Relaxed surfaces of AgTlCd6O8 (Fm-3m)

Miller indices refer to the conventional cell with roughly a = 9.5 Å. A slab's termination, or an adsorbate's site, needn't be the most stable one. Unless it was free, the lattice is the bulk crystal's, which may come from another functional.

A (100) slab (3 Ag, 18 Cd, 24 O and 3 Tl atoms), relaxed in r2SCAN with the first 16 atoms held:
48
Lattice="6.6979 0 0 0 6.6979 0 0 0 26.3226" pbc="T T F"
O 3.349 3.349 11.936
O 3.349 0 12.018
Cd 1.674 1.674 12.018
Cd 5.023 1.674 12.018
O 0 3.349 12.018
Cd 1.674 5.023 12.018
Cd 5.023 5.023 12.018
O 0 0 12.101
Tl 0 0 14.386
Cd 3.349 0 14.386
O 1.616 1.616 14.386
O 5.082 1.616 14.386
Cd 0 3.349 14.386
Ag 3.349 3.349 14.386
O 1.616 5.082 14.386
O 5.082 5.082 14.386
O 0 0 7.128
O 3.349 0 7.339
Cd 1.644 1.644 7.315
Cd 5.054 1.644 7.315
O 0 3.349 7.339
O 3.349 3.349 7.291
Cd 1.644 5.054 7.315
Cd 5.054 5.054 7.315
Ag 0 0 9.629
Tl 3.349 3.349 9.623
Cd 3.349 0 9.665
O 1.738 1.738 9.658
O 4.96 1.738 9.658
Cd 0 3.349 9.665
O 1.738 4.96 9.658
O 4.96 4.96 9.658
O 0 0 16.674
O 3.349 0 16.741
O 0 3.349 16.741
Cd 1.677 1.677 16.759
Cd 5.021 1.677 16.759
O 3.349 3.349 16.849
Cd 1.677 5.021 16.759
Cd 5.021 5.021 16.759
Cd 3.349 0 19.077
O 1.74 1.74 19.113
O 4.958 1.74 19.113
Cd 0 3.349 19.077
O 1.74 4.958 19.113
O 4.958 4.958 19.113
Ag 0 0 19.204
Tl 3.349 3.349 19.159

A (311) slab (4 Ag, 24 Cd, 32 O and 4 Tl atoms), relaxed in r2SCAN with the first 20 atoms held:
64
Lattice="6.6979 0 0 -3.349 11.1072 0 0 0 25.8488" pbc="T T F"
O 3.349 2.055 11.434
O 0 2.019 11.509
O -1.733 7.626 11.534
O 1.733 7.626 11.534
Cd 1.674 3.534 12.223
Cd 5.023 3.534 12.223
Cd 0 9.088 12.223
Tl 3.349 9.088 12.223
O 3.349 5.049 12.937
O -1.733 10.55 12.912
O 1.733 10.55 12.912
O 0 5.014 13.011
Cd 0 1.01 13.651
Ag 3.349 1.01 13.651
Cd -1.674 6.563 13.651
Cd 1.674 6.563 13.651
O 3.349 8.113 14.29
O 1.616 2.577 14.39
O 5.082 2.577 14.39
O 0 8.078 14.365
O 3.353 4.579 7.433
O 1.756 10.109 7.418
Ag 0.095 0.174 7.901
Cd 3.485 0.173 7.945
Cd -1.715 5.795 8.023
Cd 1.757 5.833 8.002
O 0.014 6.985 8.366
O 1.802 1.363 8.587
O 5.005 1.748 8.819
O 3.407 7.256 8.867
Cd 1.728 8.741 9.148
Tl 3.36 3.138 9.161
Cd -0.01 3.008 9.431
Cd -1.651 8.624 9.414
O 1.66 4.362 9.969
O 5.011 4.565 10.109
O -0.038 10.005 10.065
O 3.376 10.136 10.238
Cd 1.712 0.535 10.781
Cd 5.013 0.529 10.798
Ag 0.044 6.121 10.757
Cd 3.351 6.081 10.83
Cd 3.35 4.035 15.048
Cd -1.675 9.572 15.011
Tl 0.032 4.029 15.054
Cd 1.618 9.575 15.051
O -1.586 5.447 15.699
O 1.71 5.598 15.797
O 3.277 11.035 15.774
O 3.366 0.06 16.068
Cd 4.993 1.51 16.405
Ag 3.35 6.978 16.55
Cd 1.629 1.429 16.641
Cd -0.01 6.983 16.656
O -1.697 8.473 17.042
O -0.05 2.844 17.074
O 3.332 3.254 17.31
O 1.465 8.83 17.47
Cd 3.341 9.84 17.78
Cd 1.607 4.404 17.883
Cd 5.067 4.417 17.859
Tl -0.208 9.946 18.024
O -0.006 5.607 18.438
O 1.537 0.021 18.553
